Relaxed structures: P63/mcm Zr5Si3(10-10) on Fd-3m YRh2(100)

2 cells of Zr5Si3(10-10) on 3 of YRh2(100), with [0001] along [011]; the film is strained by −0.6% and −4.7% in the plane and +1.5% along its normal. The learned potential PET-MAD placed the film on the substrate, for up to three pairs of terminations. DFT then relaxed up to 6 Å on each side of the interface, with the rest of the substrate held and the rest of the film rigid, and the same atoms of each slab alone.

The interface (42 Rh, 24 Si, 21 Y and 40 Zr atoms), relaxed in r2SCAN+rVV10:
127
Lattice="5.2905 0 0 0 15.8714 0 0 0 40.32" pbc="T T F"
Y 0.003 2.637 7.15
Y 0.003 7.928 7.15
Y 0.003 13.218 7.15
Rh 2.646 1.247 7.943
Rh 2.649 4.03 7.938
Rh 2.646 6.537 7.943
Rh 2.649 9.32 7.938
Rh 2.646 11.828 7.943
Rh 2.649 14.611 7.938
Y 5.286 5.283 9.01
Y 5.286 10.573 9.01
Y 5.286 15.864 9.01
Rh 1.324 2.642 9.721
Rh 3.952 2.642 9.733
Rh 1.324 7.932 9.721
Rh 3.952 7.932 9.733
Rh 1.324 13.223 9.721
Rh 3.952 13.223 9.733
Y 2.644 0.001 10.76
Y 2.644 5.291 10.76
Y 2.644 10.582 10.76
Rh 0.001 1.329 11.642
Rh 0.001 3.951 11.645
Rh 0.001 6.619 11.642
Rh 0.001 9.241 11.645
Rh 0.001 11.91 11.642
Rh 0.001 14.532 11.645
Y 2.645 2.645 12.593
Y 2.645 7.936 12.593
Y 2.645 13.226 12.593
Rh 1.323 0 13.528
Rh 3.968 0 13.528
Rh 1.323 5.29 13.528
Rh 3.968 5.29 13.528
Rh 1.323 10.581 13.528
Rh 3.968 10.581 13.528
Y 5.281 2.611 14.477
Y 0.01 7.968 14.477
Y 0 13.225 14.458
Rh 2.636 1.315 15.384
Rh 2.628 3.968 15.375
Rh 2.663 6.611 15.375
Rh 2.655 9.264 15.384
Rh 2.652 11.893 15.409
Rh 2.638 14.558 15.409
Y 0.001 5.29 16.273
Y 0.044 10.59 16.391
Y 5.244 15.861 16.391
Rh 1.28 2.67 17.213
Rh 3.937 2.675 17.24
Rh 1.353 7.904 17.24
Rh 4.011 7.908 17.213
Rh 1.356 13.218 17.286
Rh 3.934 13.233 17.286
Y 2.647 5.29 18.19
Y 2.56 0.43 18.403
Y 2.727 10.148 18.403
Rh 0.005 3.969 19.06
Rh 5.288 6.61 19.061
Rh 5.234 11.892 19.137
Rh 0.054 14.558 19.137
Rh 5.248 1.367 19.244
Rh 0.039 9.211 19.243
Zr 2.644 13.225 19.665
Si 1.365 2.828 20.69
Si 3.921 7.747 20.689
Si 1.306 10.822 20.813
Si 3.98 15.626 20.813
Zr 2.641 5.288 21.266
Zr 5.287 5.288 21.368
Zr 5.288 13.224 21.405
Zr 3.962 2.378 21.536
Zr 1.323 8.198 21.535
Zr 1.344 0.235 21.643
Zr 3.942 10.341 21.642
Zr 1.305 3.219 23.479
Si 3.917 4.363 23.519
Si 1.367 6.213 23.519
Zr 3.979 7.357 23.479
Zr 1.272 11.166 23.522
Si 3.869 12.342 23.524
Si 1.416 14.105 23.524
Zr 4.013 15.281 23.522
Zr 1.329 0.312 25.293
Zr 3.964 2.307 25.278
Zr 1.32 8.269 25.278
Zr 3.955 10.264 25.293
Zr 2.642 5.287 25.819
Zr 5.288 5.289 25.821
Zr 2.642 13.223 25.819
Zr 5.288 13.225 25.821
Si 1.318 2.862 26.221
Si 3.965 7.714 26.222
Si 1.318 10.798 26.221
Si 3.965 15.65 26.222
Si 3.964 3.747 27.771
Si 1.318 6.829 27.77
Si 3.964 11.683 27.771
Si 1.318 14.765 27.77
Zr 2.642 1.319 28.172
Zr 5.288 1.32 28.172
Zr 2.642 9.255 28.172
Zr 5.288 9.256 28.172
Zr 1.318 4.28 28.72
Zr 3.963 6.297 28.722
Zr 1.318 12.216 28.72
Zr 3.963 14.233 28.722
Si 3.964 0.445 30.529
Si 1.318 2.195 30.526
Zr 3.965 3.346 30.462
Zr 1.318 7.231 30.463
Si 3.964 8.381 30.529
Si 1.318 10.131 30.526
Zr 3.965 11.281 30.462
Zr 1.318 15.166 30.463
Zr 1.32 4.275 32.333
Zr 3.964 6.307 32.338
Zr 1.32 12.21 32.333
Zr 3.964 14.242 32.338
Zr 2.639 1.321 32.849
Zr 5.289 1.325 32.85
Zr 2.639 9.256 32.849
Zr 5.289 9.261 32.85
Si 3.963 3.742 33.173
Si 1.316 6.837 33.172
Si 3.963 11.678 33.173
Si 1.316 14.773 33.172

The strained slab of P63/mcm Zr5Si3(10-10) alone (24 Si and 40 Zr atoms), relaxed in r2SCAN+rVV10:
64
Lattice="5.2905 0 0 0 15.8714 0 0 0 25.6" pbc="T T F"
Si 1.319 2.877 6.61
Si 3.963 7.693 6.612
Si 1.318 10.813 6.61
Si 3.963 15.628 6.612
Zr 2.641 5.284 6.998
Zr 5.287 5.286 6.994
Zr 2.641 13.22 6.998
Zr 5.287 13.222 6.995
Zr 1.318 0.308 7.475
Zr 3.964 2.326 7.474
Zr 1.318 8.244 7.475
Zr 3.964 10.262 7.474
Zr 1.319 3.311 9.334
Si 3.966 4.388 9.285
Si 1.317 6.182 9.285
Zr 3.963 7.259 9.334
Zr 1.319 11.247 9.334
Si 3.965 12.324 9.285
Si 1.318 14.118 9.285
Zr 3.963 15.195 9.334
Zr 1.319 0.32 11.07
Zr 3.963 2.314 11.07
Zr 1.319 8.256 11.07
Zr 3.963 10.25 11.07
Zr 2.642 5.284 11.623
Zr 5.287 5.286 11.626
Zr 2.642 13.22 11.623
Zr 5.287 13.222 11.626
Si 1.317 2.859 12.026
Si 3.964 7.711 12.027
Si 1.317 10.795 12.026
Si 3.964 15.647 12.027
Si 3.963 3.744 13.575
Si 1.317 6.826 13.574
Si 3.963 11.68 13.575
Si 1.317 14.762 13.574
Zr 2.641 1.316 13.977
Zr 5.287 1.317 13.976
Zr 2.641 9.252 13.977
Zr 5.287 9.253 13.976
Zr 1.318 4.277 14.524
Zr 3.963 6.294 14.527
Zr 1.318 12.213 14.524
Zr 3.963 14.23 14.527
Si 3.963 0.443 16.334
Si 1.317 2.192 16.331
Zr 3.964 3.343 16.266
Zr 1.317 7.228 16.267
Si 3.963 8.378 16.334
Si 1.317 10.128 16.331
Zr 3.964 11.278 16.266
Zr 1.317 15.164 16.267
Zr 1.319 4.272 18.138
Zr 3.963 6.304 18.143
Zr 1.319 12.208 18.138
Zr 3.963 14.239 18.143
Zr 2.639 1.318 18.654
Zr 5.289 1.323 18.654
Zr 2.639 9.254 18.654
Zr 5.289 9.258 18.654
Si 3.962 3.739 18.977
Si 1.315 6.834 18.976
Si 3.962 11.675 18.977
Si 1.315 14.77 18.976

The interface (42 Rh, 24 Si, 21 Y and 40 Zr atoms), relaxed in r2SCAN+rVV10:
127
Lattice="5.2905 0 0 0 15.8714 0 0 0 40.32" pbc="T T F"
Y 0.003 2.637 7.428
Y 0.003 7.928 7.428
Y 0.003 13.218 7.428
Rh 2.646 1.247 8.222
Rh 2.649 4.03 8.216
Rh 2.646 6.537 8.222
Rh 2.649 9.32 8.216
Rh 2.646 11.828 8.222
Rh 2.649 14.611 8.216
Y 5.286 5.283 9.289
Y 5.286 10.573 9.289
Y 5.286 15.864 9.289
Rh 1.324 2.642 10
Rh 3.952 2.642 10.011
Rh 1.324 7.932 10
Rh 3.952 7.932 10.011
Rh 1.324 13.223 10
Rh 3.952 13.223 10.011
Y 2.644 0.001 11.039
Y 2.644 5.291 11.039
Y 2.644 10.582 11.039
Rh 0.001 1.329 11.921
Rh 0.001 3.951 11.924
Rh 0.001 6.619 11.921
Rh 0.001 9.241 11.924
Rh 0.001 11.91 11.921
Rh 0.001 14.532 11.924
Y 2.645 2.645 12.872
Y 2.645 7.936 12.872
Y 2.645 13.226 12.872
Rh 1.323 0 13.807
Rh 3.968 0 13.807
Rh 1.323 5.29 13.807
Rh 3.968 5.29 13.807
Rh 1.323 10.581 13.807
Rh 3.968 10.581 13.807
Y 0.041 7.948 14.679
Y 0.006 13.227 14.731
Y 0.011 2.613 14.759
Rh 2.728 6.631 15.645
Rh 2.555 11.922 15.647
Rh 2.634 14.559 15.605
Rh 2.612 1.315 15.734
Rh 2.65 3.923 15.698
Rh 2.683 9.249 15.717
Y 0.032 5.312 16.479
Y 0.023 0.009 16.632
Y 0.036 10.51 16.577
Rh 4.005 13.225 17.322
Rh 4.179 7.932 17.496
Rh 4.136 2.587 17.56
Rh 1.472 7.814 17.591
Rh 1.334 13.423 17.595
Rh 1.473 2.662 17.87
Y 2.636 5.157 18.265
Y 2.695 10.872 18.31
Y 2.672 0.094 18.452
Rh 5.288 11.812 19.242
Rh 5.196 4.564 19.313
Rh 4.543 14.434 19.512
Rh 1.005 9.186 19.716
Rh 0.463 0.859 19.84
Rh 3.275 7.495 19.869
Si 1.246 3.13 20.515
Zr 3.826 2.404 20.618
Zr 0.892 6.625 20.75
Zr 1.367 13.973 20.762
Si 3.663 5.311 20.92
Si 3.773 12.633 20.859
Zr 4.036 9.796 20.958
Si 1.462 11.175 20.968
Zr 3.932 15.019 22.435
Zr 1.221 1.188 22.481
Zr 1.281 9.117 22.71
Zr 3.807 7.149 22.769
Zr 5.14 4.177 22.985
Zr 2.496 4.138 23.061
Zr 5.248 12.072 23.148
Zr 2.601 12.072 23.221
Si 3.866 1.717 23.421
Si 1.27 14.512 23.487
Si 1.159 6.565 23.56
Si 3.934 9.669 23.645
Si 1.202 2.621 25.037
Si 3.874 5.653 25.11
Si 1.216 10.537 25.139
Si 3.899 13.649 25.077
Zr 5.203 0.192 25.444
Zr 2.557 0.198 25.454
Zr 2.545 8.105 25.531
Zr 5.191 8.101 25.557
Zr 3.872 3.143 26.036
Zr 1.228 5.154 26.037
Zr 3.872 11.079 26.036
Zr 1.228 13.09 26.037
Si 3.871 1.047 27.817
Zr 1.229 2.175 27.818
Zr 3.872 6.123 27.818
Si 1.227 7.251 27.817
Si 3.871 8.983 27.817
Zr 1.229 10.111 27.818
Zr 3.872 14.059 27.818
Si 1.227 15.187 27.817
Zr 3.872 3.143 29.577
Zr 1.226 5.154 29.576
Zr 3.872 11.079 29.577
Zr 1.226 13.09 29.576
Zr 2.55 0.183 30.149
Zr 5.196 0.182 30.147
Zr 2.55 8.119 30.149
Zr 5.196 8.118 30.147
Si 1.228 2.622 30.528
Si 3.872 5.678 30.526
Si 1.228 10.558 30.528
Si 3.872 13.613 30.526
Si 3.874 1.722 32.122
Si 1.229 6.578 32.118
Si 3.874 9.657 32.122
Si 1.229 14.514 32.118
Zr 2.551 4.151 32.478
Zr 5.196 4.151 32.476
Zr 2.551 12.086 32.478
Zr 5.196 12.087 32.476
Zr 1.227 1.221 32.93
Zr 3.87 7.081 32.93
Zr 1.227 9.157 32.93
Zr 3.87 15.017 32.93

The strained slab of P63/mcm Zr5Si3(10-10) alone (24 Si and 40 Zr atoms), relaxed in r2SCAN+rVV10:
64
Lattice="5.2905 0 0 0 15.8714 0 0 0 25.6" pbc="T T F"
Si 1.23 3.298 6.747
Si 3.878 4.931 6.747
Si 1.229 11.233 6.748
Si 3.878 12.867 6.747
Zr 3.876 2.144 6.786
Zr 1.232 6.086 6.786
Zr 3.875 10.079 6.786
Zr 1.232 14.022 6.786
Zr 1.231 1.17 8.461
Zr 3.877 7.058 8.461
Zr 1.231 9.106 8.461
Zr 3.877 14.994 8.461
Zr 2.554 4.114 9.06
Zr 5.2 4.114 9.061
Zr 5.199 12.05 9.061
Zr 2.554 12.05 9.06
Si 3.877 1.672 9.422
Si 1.231 6.557 9.422
Si 3.876 9.608 9.422
Si 1.232 14.492 9.422
Si 1.232 2.568 10.999
Si 3.877 5.661 10.999
Si 1.232 10.504 10.999
Si 3.877 13.597 10.999
Zr 2.554 0.147 11.386
Zr 5.2 0.146 11.387
Zr 2.554 8.082 11.386
Zr 5.199 8.082 11.387
Zr 3.877 3.109 11.937
Zr 1.232 5.12 11.938
Zr 3.877 11.045 11.937
Zr 1.232 13.056 11.938
Si 3.875 1.012 13.718
Zr 1.233 2.14 13.719
Zr 3.877 6.089 13.719
Si 1.232 7.216 13.719
Si 3.875 8.948 13.718
Zr 1.233 10.076 13.719
Zr 3.877 14.025 13.719
Si 1.232 15.152 13.719
Zr 3.877 3.109 15.479
Zr 1.231 5.12 15.477
Zr 3.877 11.045 15.479
Zr 1.231 13.055 15.477
Zr 5.201 0.148 16.049
Zr 5.201 8.084 16.049
Zr 2.555 0.149 16.051
Zr 2.555 8.084 16.051
Si 1.233 2.587 16.43
Si 3.877 5.643 16.427
Si 1.233 10.523 16.43
Si 3.877 13.579 16.427
Si 3.878 1.687 18.024
Si 1.233 6.543 18.02
Si 3.878 9.623 18.024
Si 1.233 14.479 18.02
Zr 2.556 4.116 18.38
Zr 5.2 4.116 18.378
Zr 2.556 12.052 18.38
Zr 5.2 12.052 18.378
Zr 1.232 1.186 18.831
Zr 3.875 7.046 18.832
Zr 1.232 9.122 18.831
Zr 3.875 14.982 18.832

The interface (42 Rh, 24 Si, 21 Y and 40 Zr atoms), relaxed in r2SCAN+rVV10:
127
Lattice="5.2905 0 0 0 15.8714 0 0 0 40.32" pbc="T T F"
Rh 2.652 0.912 7.181
Rh 2.652 6.203 7.181
Rh 2.652 11.493 7.181
Y 0 5.227 7.715
Y 0 10.517 7.715
Y 0 15.808 7.715
Rh 1.347 2.609 8.685
Rh 3.945 2.609 8.688
Rh 1.347 7.9 8.685
Rh 3.945 7.899 8.688
Rh 1.347 13.19 8.685
Rh 3.945 13.19 8.688
Y 2.647 5.191 9.648
Y 2.647 10.482 9.648
Y 2.647 15.772 9.648
Rh 0 1.312 10.482
Rh 0.003 3.972 10.502
Rh 0 6.603 10.482
Rh 0.003 9.262 10.502
Rh 0 11.893 10.482
Rh 0.003 14.553 10.502
Y 2.645 2.593 11.452
Y 2.645 7.883 11.452
Y 2.645 13.174 11.452
Rh 1.323 0 12.398
Rh 3.968 0 12.398
Rh 1.323 5.29 12.398
Rh 3.968 5.29 12.398
Rh 1.323 10.581 12.398
Rh 3.968 10.581 12.398
Y 0 2.645 13.334
Y 0 7.936 13.334
Y 0 13.226 13.334
Rh 2.625 9.206 14.233
Rh 2.619 11.911 14.227
Rh 2.604 14.559 14.245
Rh 2.615 1.322 14.283
Rh 2.674 3.965 14.298
Rh 2.657 6.593 14.333
Y 5.198 10.523 15.067
Y 5.243 15.861 15.197
Y 0.078 5.286 15.256
Rh 4.029 13.233 15.994
Rh 3.973 2.602 16.136
Rh 1.293 2.661 16.14
Rh 4.087 7.923 16.133
Rh 1.336 13.222 16.142
Rh 1.373 7.937 16.262
Y 2.483 10.501 16.765
Y 2.56 15.803 17.039
Y 2.779 5.525 17.24
Rh 5.171 11.525 17.722
Rh 0.014 1.256 18.056
Rh 5.192 3.967 18.062
Rh 0.054 14.422 18.197
Rh 0.278 6.657 18.305
Y 2.954 13.02 18.526
Y 2.611 2.604 18.69
Y 3.792 8.512 18.931
Rh 1.091 9.603 19.174
Rh 3.745 0.089 19.853
Rh 1.467 4.896 19.912
Rh 0.84 12.394 19.956
Zr 1.248 15.378 20.637
Zr 3.917 5.436 20.762
Zr 5.232 2.517 20.926
Zr 1.169 7.455 20.906
Zr 3.993 13.507 21.241
Zr 2.496 10.495 21.463
Zr 5.196 10.46 21.59
Zr 2.578 2.515 21.763
Si 3.809 7.991 21.918
Si 4.073 0.209 22.158
Si 1.1 4.873 22.176
Si 1.359 12.94 22.152
Si 1.096 0.958 23.41
Si 3.996 4.118 23.418
Si 1.264 8.926 23.487
Si 3.814 11.986 23.535
Zr 2.55 6.475 23.908
Zr 5.188 6.546 23.902
Zr 2.572 14.51 23.938
Zr 5.209 14.407 23.95
Zr 3.841 1.586 24.517
Zr 1.267 3.493 24.515
Zr 3.875 9.454 24.462
Zr 1.208 11.446 24.51
Zr 1.234 0.564 26.235
Zr 3.877 4.513 26.235
Si 1.232 5.641 26.235
Si 3.876 7.372 26.234
Zr 1.234 8.5 26.235
Zr 3.877 12.448 26.235
Si 1.232 13.576 26.235
Si 3.876 15.308 26.234
Zr 3.88 1.533 28.015
Zr 1.232 3.545 28.018
Zr 3.88 9.468 28.015
Zr 1.232 11.48 28.018
Zr 2.555 6.507 28.568
Zr 5.201 6.507 28.567
Zr 2.555 14.443 28.568
Zr 5.201 14.443 28.567
Si 1.234 0.987 28.961
Si 3.878 4.088 28.959
Si 1.234 8.923 28.961
Si 3.878 12.024 28.959
Si 3.876 0.109 30.514
Si 1.232 4.967 30.516
Si 3.876 8.045 30.514
Si 1.232 12.903 30.516
Zr 2.555 2.538 30.88
Zr 5.202 2.537 30.881
Zr 2.555 10.474 30.88
Zr 5.202 10.473 30.881
Zr 3.877 5.492 31.495
Zr 1.233 7.521 31.497
Zr 3.877 13.428 31.495
Zr 1.233 15.456 31.497
Zr 3.875 0.612 33.147
Zr 1.228 4.467 33.145
Zr 3.875 8.548 33.147
Zr 1.228 12.403 33.145
Si 1.231 1.692 33.188
Si 3.873 3.388 33.184
Si 1.231 9.627 33.188
Si 3.873 11.324 33.184

The strained slab of P63/mcm Zr5Si3(10-10) alone (24 Si and 40 Zr atoms), relaxed in r2SCAN+rVV10:
64
Lattice="5.2905 0 0 0 15.8714 0 0 0 25.6" pbc="T T F"
Zr 3.841 5.405 6.769
Zr 1.196 7.599 6.769
Zr 3.841 13.341 6.769
Zr 1.196 15.535 6.769
Zr 2.519 2.535 7.239
Zr 5.164 2.534 7.241
Zr 2.519 10.47 7.24
Zr 5.164 10.47 7.24
Si 3.841 0.081 7.523
Si 1.196 4.988 7.523
Si 3.841 8.017 7.523
Si 1.196 12.924 7.524
Si 1.197 1.008 9.185
Si 3.841 4.061 9.184
Si 1.196 8.944 9.185
Si 3.841 11.996 9.184
Zr 2.518 6.502 9.543
Zr 5.164 6.502 9.544
Zr 2.518 14.438 9.543
Zr 5.164 14.438 9.544
Zr 3.842 1.511 10.113
Zr 1.196 3.557 10.114
Zr 3.841 9.447 10.113
Zr 1.196 11.493 10.114
Zr 1.198 0.56 11.88
Zr 3.841 4.509 11.88
Si 1.196 5.636 11.88
Si 3.839 7.368 11.879
Zr 1.198 8.496 11.88
Zr 3.841 12.444 11.88
Si 1.196 13.572 11.88
Si 3.839 15.304 11.879
Zr 3.843 1.529 13.66
Zr 1.195 3.54 13.663
Zr 3.843 9.464 13.66
Zr 1.195 11.476 13.663
Zr 2.518 6.503 14.213
Zr 5.165 6.503 14.212
Zr 2.518 14.439 14.213
Zr 5.165 14.439 14.212
Si 1.197 0.983 14.606
Si 3.841 4.084 14.604
Si 1.197 8.919 14.606
Si 3.841 12.02 14.604
Si 3.84 0.105 16.159
Si 1.195 4.963 16.161
Si 3.84 8.041 16.159
Si 1.195 12.899 16.161
Zr 2.519 2.534 16.525
Zr 5.165 2.533 16.526
Zr 2.519 10.47 16.525
Zr 5.165 10.469 16.526
Zr 3.84 5.488 17.14
Zr 1.196 7.517 17.142
Zr 3.84 13.423 17.14
Zr 1.196 15.452 17.142
Zr 3.838 0.608 18.791
Si 1.194 1.688 18.832
Si 3.837 3.384 18.829
Zr 1.191 4.463 18.79
Zr 3.838 8.543 18.791
Si 1.194 9.623 18.832
Si 3.837 11.32 18.829
Zr 1.191 12.399 18.79
